Relaxed structures: Fd-3m LuIr2(110) on P-6m2 NbN(10-10)

2 cells of LuIr2(110) on 9 of NbN(10-10), with [1-12] along [1-210]; the film is strained by +0.4% and −2.8% in the plane and +1.4% along its normal. The learned potential PET-MAD placed the film on the substrate, for up to three pairs of terminations. DFT then relaxed up to 6 Å on each side of the interface, with the rest of the substrate held and the rest of the film rigid, and the same atoms of each slab alone.

The interface (40 Ir, 20 Lu, 45 N and 45 Nb atoms), relaxed in r2SCAN+rVV10:
150
Lattice="0 8.8442 0 -8.6183 -2.9481 0 0 0 38.4" pbc="T T F"
Nb -5.746 -0.002 6.852
Nb -2.873 -0.002 6.852
Nb -5.746 2.947 6.852
Nb -2.873 2.946 6.852
Nb 0 2.946 6.852
Nb -5.746 5.895 6.852
Nb -2.873 5.895 6.852
Nb 0 5.895 6.852
Nb 0 8.843 6.852
N -7.184 -1.477 7.694
N -7.184 1.471 7.694
N -4.311 1.471 7.694
N -1.439 1.471 7.694
N -7.184 4.419 7.694
N -4.311 4.419 7.694
N -1.439 4.419 7.694
N -4.311 7.367 7.694
N -1.439 7.367 7.694
Nb -5.747 -1.475 9.378
Nb -5.747 1.473 9.378
Nb -2.874 1.473 9.378
Nb -0.001 1.473 9.378
Nb -5.747 4.421 9.378
Nb -2.874 4.421 9.378
Nb -0.001 4.421 9.378
Nb -2.874 7.369 9.378
Nb -0.001 7.369 9.378
N -7.185 -0.001 10.239
N -4.312 -0.001 10.239
N -1.439 -0.001 10.239
N -7.185 2.947 10.239
N -4.312 2.947 10.239
N -1.439 2.947 10.239
N -7.185 5.895 10.239
N -4.312 5.895 10.239
N -1.439 5.895 10.239
Nb -5.745 0 11.943
Nb -2.873 0 11.943
Nb 0 0 11.943
Nb -5.745 2.948 11.943
Nb -2.873 2.948 11.943
Nb 0 2.948 11.943
Nb -5.745 5.896 11.943
Nb -2.873 5.896 11.943
Nb 0 5.896 11.943
N -7.182 -1.474 12.794
N -4.309 -1.474 12.794
N -7.182 1.474 12.794
N -4.309 1.474 12.794
N -1.436 1.474 12.794
N -7.182 4.422 12.794
N -4.309 4.422 12.794
N -1.436 4.422 12.794
N -1.436 7.37 12.794
Nb -8.616 -1.479 14.511
Nb -5.747 -1.475 14.499
Nb -5.748 1.473 14.483
Nb -2.868 1.469 14.486
Nb -5.75 4.427 14.486
Nb -2.871 4.423 14.483
Nb 0 4.422 14.5
Nb -2.872 7.371 14.499
Nb -0.003 7.375 14.511
N -7.185 0 15.349
N -7.203 2.947 15.338
N -4.309 2.948 15.305
N -1.415 2.949 15.338
N -1.433 5.897 15.349
N -4.308 -0.004 15.354
N -1.436 0.001 15.36
N -7.183 5.896 15.36
N -4.311 5.9 15.354
Nb -5.739 0.006 17.035
Nb -2.878 2.945 17.01
Nb -5.741 2.951 17.01
Nb -2.88 5.89 17.035
Nb -8.607 -0.009 17.075
Nb -2.882 0.026 17.054
Nb -0.001 0 17.142
Nb -5.737 5.87 17.054
Nb -0.012 5.906 17.075
N -4.33 1.539 17.692
N -1.466 1.484 17.712
N -7.153 4.412 17.712
N -4.288 4.358 17.693
N -7.106 -1.453 17.765
N -7.19 1.456 17.758
N -1.429 4.441 17.758
N -1.514 7.349 17.765
N -4.31 -1.474 17.978
Ir -4.31 2.95 19.448
Ir -2.092 1.48 19.692
Ir -6.536 4.415 19.692
Lu -5.987 -1.59 19.818
Lu -2.641 7.487 19.817
Lu -6.918 1.598 19.929
Lu -1.707 4.3 19.928
Ir -0.004 0 19.999
Ir -4.197 0.895 21.066
Ir -0.075 2.203 21.104
Ir -8.552 3.694 21.105
Ir -4.433 5.003 21.065
Ir -4.315 -1.473 22.279
Ir -6.457 0.008 22.28
Ir -2.172 5.89 22.28
Lu -1.64 -0.001 22.48
Lu -5.895 2.945 22.501
Lu -2.734 2.953 22.501
Ir -0.006 4.423 22.481
Lu -6.99 5.898 22.481
Ir -8.596 -0.763 23.702
Ir -4.323 0.672 23.722
Ir -4.306 5.225 23.721
Ir -0.034 6.66 23.703
Lu -5.926 -1.482 25.061
Ir -0.003 0.001 25.062
Lu -7.01 1.483 25.061
Ir -2.16 1.472 25.061
Ir -4.312 2.949 25.062
Ir -6.469 4.42 25.061
Lu -1.616 4.414 25.061
Lu -2.701 7.379 25.061
Ir -4.316 0.737 26.392
Ir -0.004 2.211 26.392
Ir -4.313 5.159 26.392
Ir -0.007 6.633 26.392
Ir -6.466 -0.002 27.723
Ir -2.157 5.894 27.723
Ir -4.311 -1.474 27.77
Lu -1.624 -0.019 27.753
Lu -5.933 2.929 27.753
Lu -2.696 2.964 27.753
Ir -0.001 4.422 27.77
Lu -7.005 5.912 27.753
Ir -4.283 0.781 29.004
Ir -0.032 2.163 29
Ir -8.592 3.729 29.004
Ir -4.341 5.111 29
Ir -2.151 1.467 30.326
Ir -6.46 4.415 30.326
Lu -6.953 1.535 30.55
Ir -4.307 2.947 30.505
Ir -8.616 5.896 30.505
Lu -2.644 7.431 30.55
Lu -5.97 -1.544 30.552
Lu -1.661 4.353 30.552
Ir -8.471 -0.554 31.546
Ir -4.439 0.548 31.547
Ir -4.162 5.342 31.546
Ir -0.13 6.444 31.547

The strained slab of Fd-3m LuIr2(110) alone (40 Ir and 20 Lu atoms), relaxed in r2SCAN+rVV10:
60
Lattice="0 8.8442 0 -8.6183 -2.9481 0 0 0 25.6" pbc="T T F"
Ir -0.008 0 6.903
Ir -4.317 2.948 6.904
Lu -6 -1.578 7.052
Ir -2.164 1.471 7.068
Lu -6.948 1.578 7.053
Lu -1.691 4.318 7.052
Ir -6.473 4.42 7.068
Lu -2.639 7.474 7.053
Ir -8.579 -0.743 8.111
Ir -4.37 0.744 8.112
Ir -4.27 5.153 8.111
Ir -0.061 6.641 8.112
Ir -4.324 -1.474 9.461
Ir -0.015 4.423 9.46
Ir -6.476 0.004 9.577
Lu -1.608 0.013 9.58
Lu -2.725 2.938 9.579
Lu -5.917 2.961 9.58
Lu -7.035 5.886 9.579
Ir -2.167 5.9 9.577
Ir -4.278 0.771 10.763
Ir -0.054 2.178 10.762
Ir -8.587 3.719 10.763
Ir -4.363 5.126 10.762
Lu -5.931 -1.482 12.159
Ir -0.009 0.001 12.161
Lu -7.016 1.483 12.159
Ir -2.166 1.472 12.16
Ir -4.318 2.949 12.161
Ir -6.475 4.42 12.16
Lu -1.622 4.414 12.159
Lu -2.707 7.379 12.159
Ir -4.322 0.737 13.49
Ir -0.01 2.211 13.49
Ir -4.319 5.159 13.49
Ir -0.013 6.633 13.49
Ir -6.472 -0.002 14.821
Ir -2.163 5.894 14.821
Ir -4.316 -1.474 14.869
Lu -1.629 -0.019 14.852
Lu -5.939 2.929 14.852
Lu -2.701 2.964 14.851
Ir -0.007 4.422 14.869
Lu -7.011 5.912 14.851
Ir -4.289 0.781 16.103
Ir -0.038 2.163 16.099
Ir -8.598 3.729 16.103
Ir -4.347 5.111 16.099
Ir -2.157 1.467 17.424
Ir -6.466 4.415 17.424
Ir -0.003 -0.001 17.603
Lu -6.959 1.535 17.648
Ir -4.313 2.947 17.603
Lu -2.65 7.431 17.648
Lu -5.976 -1.544 17.651
Lu -1.667 4.353 17.651
Ir -8.477 -0.554 18.645
Ir -4.445 0.548 18.645
Ir -4.168 5.342 18.645
Ir -0.136 6.444 18.645

The interface (40 Ir, 20 Lu, 45 N and 45 Nb atoms), relaxed in r2SCAN+rVV10:
150
Lattice="0 8.8442 0 -8.6183 -2.9481 0 0 0 38.4" pbc="T T F"
Nb -5.746 -0.002 7.027
Nb -2.873 -0.002 7.027
Nb -5.746 2.947 7.027
Nb -2.873 2.946 7.027
Nb 0 2.946 7.027
Nb -5.746 5.895 7.027
Nb -2.873 5.895 7.027
Nb 0 5.895 7.027
Nb 0 8.843 7.027
N -7.184 -1.477 7.869
N -7.184 1.471 7.869
N -4.311 1.471 7.869
N -1.439 1.471 7.869
N -7.184 4.419 7.869
N -4.311 4.419 7.869
N -1.439 4.419 7.869
N -4.311 7.367 7.869
N -1.439 7.367 7.869
Nb -5.747 -1.475 9.553
Nb -5.747 1.473 9.553
Nb -2.874 1.473 9.553
Nb -0.001 1.473 9.553
Nb -5.747 4.421 9.553
Nb -2.874 4.421 9.553
Nb -0.001 4.421 9.553
Nb -2.874 7.369 9.553
Nb -0.001 7.369 9.553
N -7.185 -0.001 10.414
N -4.312 -0.001 10.414
N -1.439 -0.001 10.414
N -7.185 2.947 10.414
N -4.312 2.947 10.414
N -1.439 2.947 10.414
N -7.185 5.895 10.414
N -4.312 5.895 10.414
N -1.439 5.895 10.414
Nb -5.745 0 12.118
Nb -2.873 0 12.118
Nb 0 0 12.118
Nb -5.745 2.948 12.118
Nb -2.873 2.948 12.118
Nb 0 2.948 12.118
Nb -5.745 5.896 12.118
Nb -2.873 5.896 12.118
Nb 0 5.896 12.118
N -7.182 -1.474 12.969
N -4.309 -1.474 12.969
N -7.182 1.474 12.969
N -4.309 1.474 12.969
N -1.436 1.474 12.969
N -7.182 4.422 12.969
N -4.309 4.422 12.969
N -1.436 4.422 12.969
N -1.436 7.37 12.969
Nb -5.747 -1.473 14.681
Nb -5.744 1.469 14.671
Nb -2.87 1.469 14.674
Nb 0 1.474 14.671
Nb -5.748 4.427 14.674
Nb -2.875 4.427 14.671
Nb 0 4.422 14.662
Nb -2.872 7.369 14.681
Nb 0 7.37 14.671
N -7.179 -0.001 15.526
N -4.303 -0.008 15.518
N -1.423 -0.011 15.541
N -7.181 2.942 15.514
N -4.309 2.948 15.515
N -1.437 2.955 15.514
N -7.196 5.907 15.541
N -4.315 5.904 15.518
N -1.439 5.898 15.526
Nb -8.608 0.03 17.218
Nb -2.874 0.008 17.248
Nb -5.762 2.944 17.217
Nb -2.857 2.953 17.217
Nb -5.745 5.888 17.248
Nb -0.01 5.867 17.218
Nb -5.732 0.008 17.259
Nb 0 0 17.258
Nb -2.886 5.888 17.258
N -4.295 1.473 17.813
N -4.323 4.424 17.813
N -1.385 1.512 17.879
N -7.234 4.385 17.88
N -7.147 1.5 17.98
N -1.471 4.397 17.98
N -4.309 7.369 17.986
N -7.184 -1.462 18.092
N -1.434 7.359 18.092
Ir -0.215 1.805 19.609
Ir -8.405 4.091 19.61
Ir -4.324 0.774 19.707
Ir -4.293 5.128 19.705
Lu -6.045 -1.594 20.246
Lu -2.573 7.495 20.245
Lu -6.994 1.604 20.27
Lu -1.623 4.296 20.27
Ir -4.308 2.952 21.058
Ir -2.159 1.511 21.206
Ir -6.46 4.39 21.207
Ir 0 0.002 21.412
Ir -8.407 -0.511 22.076
Ir -0.21 6.412 22.078
Ir -4.457 0.592 22.22
Ir -4.164 5.314 22.217
Lu -5.961 2.856 23.487
Lu -2.662 3.044 23.487
Lu -1.709 -0.077 23.567
Ir -0.004 4.423 23.614
Lu -6.913 5.977 23.569
Ir -4.313 -1.472 23.711
Ir -6.463 -0.009 23.691
Ir -2.158 5.91 23.69
Ir -4.316 0.734 24.994
Ir -0.015 2.249 24.97
Ir -8.608 3.649 24.973
Ir -4.305 5.165 24.992
Ir -8.616 -2.946 26.25
Lu -5.921 -1.481 26.248
Lu -7.005 1.484 26.248
Ir -2.155 1.473 26.248
Ir -4.307 2.95 26.25
Ir -6.464 4.421 26.248
Lu -1.611 4.415 26.248
Lu -2.696 7.38 26.248
Ir -4.302 0.733 27.588
Ir -0.004 2.217 27.585
Ir -8.611 3.681 27.588
Ir -4.313 5.166 27.585
Ir -6.463 0.001 28.838
Lu -1.594 0.007 28.819
Lu -2.71 2.938 28.818
Lu -5.903 2.955 28.819
Lu -7.019 5.886 28.818
Ir -2.154 5.897 28.838
Ir -4.308 -1.472 28.898
Ir -8.617 1.476 28.898
Ir -8.55 -0.719 30.311
Ir -4.376 0.718 30.315
Ir -4.241 5.177 30.311
Ir -0.067 6.614 30.315
Ir -2.15 1.464 31.298
Ir -6.459 4.412 31.298
Lu -5.981 -1.583 31.363
Lu -6.944 1.578 31.367
Ir -4.302 2.947 31.445
Lu -1.672 4.313 31.363
Ir -8.611 5.895 31.445
Lu -2.634 7.474 31.367

The strained slab of Fd-3m LuIr2(110) alone (40 Ir and 20 Lu atoms), relaxed in r2SCAN+rVV10:
60
Lattice="0 8.8442 0 -8.6183 -2.9481 0 0 0 25.6" pbc="T T F"
Ir -8.502 -0.52 6.978
Ir -4.432 0.531 6.979
Ir -4.192 5.377 6.978
Ir -0.122 6.427 6.979
Ir -0.003 0.006 7.923
Ir -4.312 2.954 7.923
Lu -5.975 -1.523 8.002
Lu -6.959 1.534 8.003
Lu -1.666 4.373 8.003
Lu -2.65 7.43 8.003
Ir -2.158 1.48 8.192
Ir -6.467 4.428 8.192
Ir -4.283 0.825 9.537
Ir -0.034 2.136 9.536
Ir -8.592 3.773 9.537
Ir -4.343 5.085 9.536
Ir -4.313 -1.467 10.695
Lu -1.617 -0.002 10.741
Lu -5.926 2.946 10.741
Lu -2.7 2.964 10.741
Ir -0.004 4.429 10.695
Lu -7.009 5.912 10.741
Ir -6.468 0.007 10.77
Ir -2.159 5.903 10.77
Ir -8.61 -0.709 12.146
Ir -4.325 0.721 12.148
Ir -4.301 5.187 12.146
Ir -0.016 6.617 12.148
Lu -5.923 -1.477 13.435
Ir -0.001 0.007 13.437
Lu -7.008 1.489 13.435
Ir -2.158 1.478 13.436
Ir -4.31 2.955 13.437
Ir -6.467 4.426 13.436
Lu -1.614 4.42 13.435
Lu -2.699 7.385 13.435
Ir -4.305 0.738 14.776
Ir -0.007 2.222 14.772
Ir -8.614 3.685 14.776
Ir -4.316 5.17 14.772
Ir -6.466 0.006 16.026
Lu -1.597 0.011 16.006
Lu -2.713 2.943 16.005
Lu -5.906 2.959 16.006
Lu -7.022 5.891 16.005
Ir -2.157 5.902 16.026
Ir -4.311 -1.467 16.085
Ir -0.002 4.429 16.085
Ir -8.553 -0.714 17.498
Ir -4.379 0.722 17.503
Ir -4.244 5.182 17.498
Ir -0.07 6.619 17.503
Ir -2.153 1.468 18.486
Ir -6.462 4.416 18.486
Ir -8.614 -2.945 18.632
Lu -5.984 -1.578 18.55
Lu -6.946 1.583 18.555
Ir -4.305 2.951 18.632
Lu -1.675 4.318 18.55
Lu -2.637 7.479 18.555

The interface (40 Ir, 20 Lu, 45 N and 45 Nb atoms), relaxed in r2SCAN+rVV10:
150
Lattice="0 8.8442 0 -8.6183 -2.9481 0 0 0 38.4" pbc="T T F"
Nb -5.746 -0.002 6.652
Nb -2.873 -0.002 6.652
Nb -5.746 2.947 6.652
Nb -2.873 2.946 6.652
Nb 0 2.946 6.652
Nb -5.746 5.895 6.652
Nb -2.873 5.895 6.652
Nb 0 5.895 6.652
Nb 0 8.843 6.652
N -7.184 -1.477 7.494
N -7.184 1.471 7.494
N -4.311 1.471 7.494
N -1.439 1.471 7.494
N -7.184 4.419 7.494
N -4.311 4.419 7.494
N -1.439 4.419 7.494
N -4.311 7.367 7.494
N -1.439 7.367 7.494
Nb -5.747 -1.475 9.179
Nb -5.747 1.473 9.179
Nb -2.874 1.473 9.179
Nb -0.001 1.473 9.179
Nb -5.747 4.421 9.179
Nb -2.874 4.421 9.179
Nb -0.001 4.421 9.179
Nb -2.874 7.369 9.179
Nb -0.001 7.369 9.179
N -7.185 -0.001 10.04
N -4.312 -0.001 10.04
N -1.439 -0.001 10.04
N -7.185 2.947 10.04
N -4.312 2.947 10.04
N -1.439 2.947 10.04
N -7.185 5.895 10.04
N -4.312 5.895 10.04
N -1.439 5.895 10.04
Nb -5.745 0 11.743
Nb -2.873 0 11.743
Nb 0 0 11.743
Nb -5.745 2.948 11.743
Nb -2.873 2.948 11.743
Nb 0 2.948 11.743
Nb -5.745 5.896 11.743
Nb -2.873 5.896 11.743
Nb 0 5.896 11.743
N -7.182 -1.474 12.594
N -4.309 -1.474 12.594
N -7.182 1.474 12.594
N -4.309 1.474 12.594
N -1.436 1.474 12.594
N -7.182 4.422 12.594
N -4.309 4.422 12.594
N -1.436 4.422 12.594
N -1.436 7.37 12.594
Nb -8.615 -1.479 14.296
Nb -5.744 -1.468 14.3
Nb -8.616 1.492 14.298
Nb -5.747 1.476 14.295
Nb -2.869 1.474 14.29
Nb -8.616 4.418 14.318
Nb -5.749 4.428 14.297
Nb -2.871 4.434 14.284
Nb -2.868 7.378 14.298
N -4.303 0.01 15.149
N -4.314 2.945 15.12
N -1.437 2.964 15.116
N -4.306 5.917 15.121
N -7.172 -0.002 15.151
N -1.427 -0.011 15.162
N -7.19 2.95 15.167
N -7.186 5.898 15.179
N -1.421 5.907 15.169
Nb -2.875 2.945 16.802
Nb -0.006 2.971 16.817
Nb -2.871 5.877 16.845
Nb -8.616 -2.948 16.889
Nb -5.733 0.009 16.871
Nb -2.872 0.014 16.87
Nb -5.773 2.939 16.852
Nb -5.718 5.912 16.854
Nb -0.006 5.888 16.945
N -4.31 4.428 17.325
N -1.41 1.504 17.403
N -4.279 -1.416 17.539
N -4.328 1.518 17.519
N -7.2 1.424 17.561
N -7.149 4.384 17.625
N -1.468 4.397 17.595
N -7.16 -1.463 17.715
N -1.447 7.392 17.714
Ir -0.364 1.609 19.16
Ir -4.411 4.742 19.228
Ir -4.615 1.927 19.511
Ir -6.93 3.703 19.604
Lu -3.373 7.152 19.593
Ir -0.712 7.751 19.724
Lu -7.222 0.907 19.757
Lu -1.866 3.932 19.823
Lu -6.546 6.458 19.941
Ir -2.524 0.814 20.229
Ir -4.809 -0.016 21.294
Ir -0.177 5.769 21.303
Ir -0.235 0.845 21.546
Ir -4.878 3.747 21.467
Ir -4.633 6.343 22.256
Ir -0.322 3.382 22.441
Lu -2.026 7.746 22.54
Lu -2.987 1.994 22.639
Lu -7.308 4.785 22.646
Ir -2.523 4.859 22.564
Ir -6.813 -1.067 22.724
Lu -6.324 1.832 22.752
Ir -4.644 -0.409 23.96
Ir -0.386 1.292 24.024
Ir -4.635 4.239 23.968
Ir -0.418 5.537 23.972
Lu -7.374 0.435 25.276
Ir -2.524 0.424 25.277
Ir -4.676 1.902 25.278
Ir -6.833 3.373 25.277
Lu -1.981 3.366 25.276
Lu -6.29 6.314 25.276
Lu -3.065 6.332 25.276
Ir -0.367 7.798 25.278
Ir -4.677 -0.308 26.63
Ir -0.353 1.184 26.557
Ir -4.662 4.132 26.557
Ir -0.368 5.588 26.63
Ir -6.822 -1.05 27.92
Lu -6.305 1.859 27.914
Lu -3.065 1.899 27.914
Ir -0.362 3.384 27.934
Lu -7.374 4.847 27.914
Ir -2.512 4.846 27.92
Ir -4.671 6.332 27.934
Lu -1.996 7.755 27.914
Ir -0.388 1.116 29.134
Ir -4.697 4.064 29.134
Ir -4.727 -0.381 29.425
Ir -0.418 5.515 29.425
Ir -2.51 0.424 30.414
Ir -6.819 3.372 30.414
Ir -4.659 1.904 30.454
Ir -0.349 7.8 30.454
Lu -7.336 0.49 30.607
Lu -3.027 6.386 30.607
Lu -2.058 3.261 30.684
Lu -6.367 6.209 30.684
Ir -0.224 1.339 31.679
Ir -4.533 4.287 31.679

The strained slab of Fd-3m LuIr2(110) alone (40 Ir and 20 Lu atoms), relaxed in r2SCAN+rVV10:
60
Lattice="0 8.8442 0 -8.6183 -2.9481 0 0 0 25.92" pbc="T T F"
Ir -0.035 1.884 6.535
Ir -4.345 4.832 6.535
Lu -1.904 3.734 7.592
Lu -6.213 6.682 7.592
Lu -7.183 0.954 7.718
Ir -4.509 2.392 7.693
Lu -2.874 6.851 7.718
Ir -0.2 8.288 7.693
Ir -2.357 0.906 7.8
Ir -6.666 3.854 7.8
Ir -4.53 0.179 8.932
Ir -0.221 6.076 8.932
Ir -0.216 1.572 9.081
Ir -4.525 4.52 9.082
Ir -0.235 3.844 10.246
Ir -4.544 6.792 10.246
Ir -6.678 -0.589 10.342
Lu -1.822 -0.593 10.323
Lu -6.131 2.355 10.323
Lu -2.903 2.375 10.323
Lu -7.212 5.323 10.323
Ir -2.369 5.307 10.342
Ir -4.507 0.168 11.615
Ir -0.23 1.621 11.637
Ir -4.539 4.569 11.637
Ir -0.198 6.064 11.615
Lu -6.131 -2.061 12.974
Lu -7.216 0.904 12.974
Ir -2.366 0.893 12.974
Ir -4.518 2.37 12.976
Ir -6.675 3.841 12.974
Lu -1.822 3.835 12.974
Lu -2.907 6.8 12.974
Ir -0.208 8.267 12.976
Ir -4.518 0.161 14.327
Ir -0.195 1.653 14.254
Ir -4.504 4.601 14.254
Ir -0.209 6.057 14.327
Ir -6.663 -0.582 15.617
Lu -1.837 -0.62 15.611
Lu -6.146 2.328 15.611
Lu -2.906 2.368 15.611
Ir -0.203 3.853 15.631
Lu -7.215 5.316 15.611
Ir -2.354 5.314 15.617
Ir -4.512 6.801 15.631
Ir -0.229 1.585 16.832
Ir -4.539 4.533 16.832
Ir -4.569 0.088 17.122
Ir -0.26 5.984 17.122
Ir -2.352 0.893 18.111
Ir -6.661 3.841 18.111
Ir -4.5 2.373 18.151
Ir -0.191 8.269 18.151
Lu -7.177 0.959 18.305
Lu -2.868 6.855 18.305
Lu -1.899 3.73 18.381
Lu -6.208 6.678 18.381
Ir -0.065 1.808 19.376
Ir -4.374 4.756 19.376
